Relaxed surfaces of Cs2NaBiBr6 (Fm-3m)

Miller indices refer to the conventional cell with roughly a = 11.7 Å. A slab's termination, or an adsorbate's site, needn't be the most stable one. Unless it was free, the lattice is the bulk crystal's, which may come from another functional.

A (110) slab (3 Bi, 18 Br, 6 Cs and 3 Na atoms), relaxed in r2SCAN+rVV10 with the first 14 atoms held:
30
Lattice="8.0138 0 0 0 11.3333 0 0 0 28.3997" pbc="T T F"
Br 2.004 0 12.196
Br 6.01 0 12.196
Br 2.003 5.667 12.197
Br 6.011 5.667 12.197
Na 0 0 14.2
Br 0 2.834 14.2
Cs 4.007 2.833 14.2
Bi 0 5.667 14.2
Br 0 8.499 14.2
Cs 4.007 8.5 14.2
Br 2.004 0 16.204
Br 6.01 0 16.204
Br 2.003 5.667 16.203
Br 6.011 5.667 16.203
Br 1.903 0 8.224
Br 6.11 0 8.224
Bi 4.007 0 9.973
Br 4.007 2.884 10.15
Na 4.007 5.667 10.231
Br 4.007 8.45 10.15
Cs 0 2.436 10.423
Cs 0 8.897 10.423
Cs 0 2.436 17.977
Cs 0 8.897 17.977
Br 4.007 2.884 18.249
Na 4.007 5.667 18.168
Br 4.007 8.45 18.249
Bi 4.007 0 18.427
Br 1.903 0 20.176
Br 6.11 0 20.176

A (110) slab (3 Bi, 18 Br, 6 Cs and 3 Na atoms), relaxed in r2SCAN+rVV10 with the first 10 atoms held:
30
Lattice="8.0138 0 0 0 11.3333 0 0 0 26.3978" pbc="T T F"
Bi 4.007 0 12.197
Cs 0 2.833 12.197
Br 4.007 2.833 12.197
Na 4.007 5.667 12.197
Cs 0 8.5 12.197
Br 4.007 8.501 12.197
Br 2.004 0 14.2
Br 6.01 0 14.2
Br 2.003 5.667 14.201
Br 6.011 5.667 14.201
Br 0 2.793 7.818
Br 0 8.54 7.818
Bi 0 5.667 8.116
Na 0 0 8.154
Cs 4.007 2.652 8.618
Cs 4.007 8.681 8.618
Br 2.397 5.667 9.517
Br 5.617 5.667 9.517
Br 2.036 0 9.933
Br 5.977 0 9.933
Br 0 2.799 15.964
Br 0 8.535 15.964
Cs 4.007 3.025 16.424
Cs 4.007 8.308 16.424
Bi 0 5.667 16.453
Na 0 0 16.846
Br 2.592 0 18.117
Br 5.422 0 18.117
Br 2.061 5.667 18.214
Br 5.953 5.667 18.214

A (111) slab (4 Bi, 24 Br, 8 Cs and 4 Na atoms), relaxed in r2SCAN+rVV10 with the first 18 atoms held:
40
Lattice="8.0138 0 0 0 13.8803 0 0 0 29.4665" pbc="T T F"
Cs 0 0 13.097
Br 4.007 0.001 13.097
Br 2.004 3.47 13.097
Br 6.01 3.47 13.097
Br 0 6.941 13.097
Cs 4.007 6.94 13.097
Br 2.003 10.41 13.097
Br 6.011 10.41 13.097
Na 0 4.627 14.733
Na 4.007 11.567 14.733
Br 0 2.313 16.37
Cs 4.007 2.313 16.369
Br 2.004 5.784 16.37
Br 6.01 5.784 16.37
Cs 0 9.254 16.369
Br 4.007 9.253 16.37
Br 2.003 12.724 16.37
Br 6.011 12.724 16.37
Na 0 0.005 8.376
Br 0 11.501 9.632
Br 2.012 1.269 9.675
Br 6.002 1.269 9.675
Br 4.007 4.741 9.94
Br 2.04 8.003 9.878
Br 5.974 8.003 9.878
Cs 0 4.741 10.189
Cs 4.007 11.365 10.285
Bi 0 9.152 11.348
Bi 4.007 2.42 11.397
Bi 4.007 7.042 18.118
Bi 0 13.774 18.07
Cs 0 4.829 19.181
Cs 4.007 11.453 19.278
Br 0 11.453 19.526
Br 1.967 8.191 19.589
Br 6.047 8.191 19.589
Br 1.995 1.045 19.792
Br 6.019 1.045 19.792
Br 4.007 4.693 19.834
Na 4.007 2.308 21.09

A (100) slab (3 Bi, 18 Br, 6 Cs and 3 Na atoms), relaxed in r2SCAN+rVV10 with the first 14 atoms held:
30
Lattice="8.0138 0 0 0 8.0138 0 0 0 33.3799" pbc="T T F"
Br 0 0 13.856
Cs 4.007 0 13.857
Cs 0 4.007 13.857
Br 4.007 4.007 13.857
Na 0 0 16.69
Br 2.004 2.004 16.69
Br 6.01 2.004 16.69
Bi 4.007 4.007 16.69
Br 2.004 6.01 16.69
Br 6.01 6.01 16.69
Br 0 0 19.524
Cs 4.007 0 19.523
Cs 0 4.007 19.523
Br 4.007 4.007 19.523
Br 0 0 8.147
Cs 4.007 0 8.763
Bi 0 0 10.937
Br 2.041 1.986 11.049
Br 5.973 1.986 11.049
Br 2.041 6.027 11.049
Br 5.973 6.027 11.049
Na 4.007 4.007 11.088
Br 2.041 1.986 22.331
Br 5.973 1.986 22.331
Na 4.007 4.007 22.292
Br 2.041 6.027 22.331
Br 5.973 6.027 22.331
Bi 0 0 22.443
Cs 4.007 0 24.617
Br 0 0 25.233

A (210) slab (5 Bi, 30 Br, 10 Cs and 5 Na atoms), relaxed in r2SCAN+rVV10 with the first 14 atoms held:
50
Lattice="11.3333 0 0 -5.6666 12.671 0 0 0 29.051" pbc="T T F"
Br 0 2.535 13.259
Br 5.667 2.534 13.258
Cs -2.833 8.87 13.258
Cs 2.833 8.87 13.258
Bi 0 5.068 14.525
Br 2.833 5.068 14.525
Na 5.667 5.068 14.525
Br 8.501 5.068 14.525
Br 0 11.404 14.525
Br 5.667 11.404 14.526
Cs 2.833 1.267 15.793
Cs 8.5 1.267 15.793
Br 0 7.602 15.792
Br 5.667 7.603 15.793
Br 5.539 4.811 8.358
Br 2.788 7.749 8.825
Cs 3.017 11.615 8.811
Br -0.301 1.583 9.409
Bi 5.58 7.306 9.422
Br 5.869 1.226 9.456
Na -0.059 7.595 9.5
Br -2.923 7.15 9.836
Cs 2.737 3.34 10.696
Br 5.561 9.901 10.811
Br 0.182 10.049 10.787
Cs 8.452 3.559 10.936
Na 0.036 0.004 11.717
Br 5.071 6.247 11.818
Br 0.23 6.169 11.895
Bi 0.003 12.636 11.975
Br -2.819 12.607 12.125
Br 2.849 12.639 12.254
Br 2.818 10.169 16.797
Br -2.848 10.201 16.926
Bi 5.663 10.172 17.076
Br 6.262 3.89 17.233
Br -0.23 3.967 17.156
Na -0.036 10.133 17.334
Cs 2.881 6.578 18.115
Br 5.773 0.236 18.24
Br 11.151 0.088 18.264
Cs -2.737 6.797 18.355
Br 2.923 2.987 19.215
Na 0.059 2.542 19.551
Bi 5.754 2.831 19.629
Br 0.301 8.554 19.642
Br 5.464 8.911 19.595
Br 8.545 2.388 20.226
Cs 2.65 11.193 20.24
Br 5.794 5.326 20.693
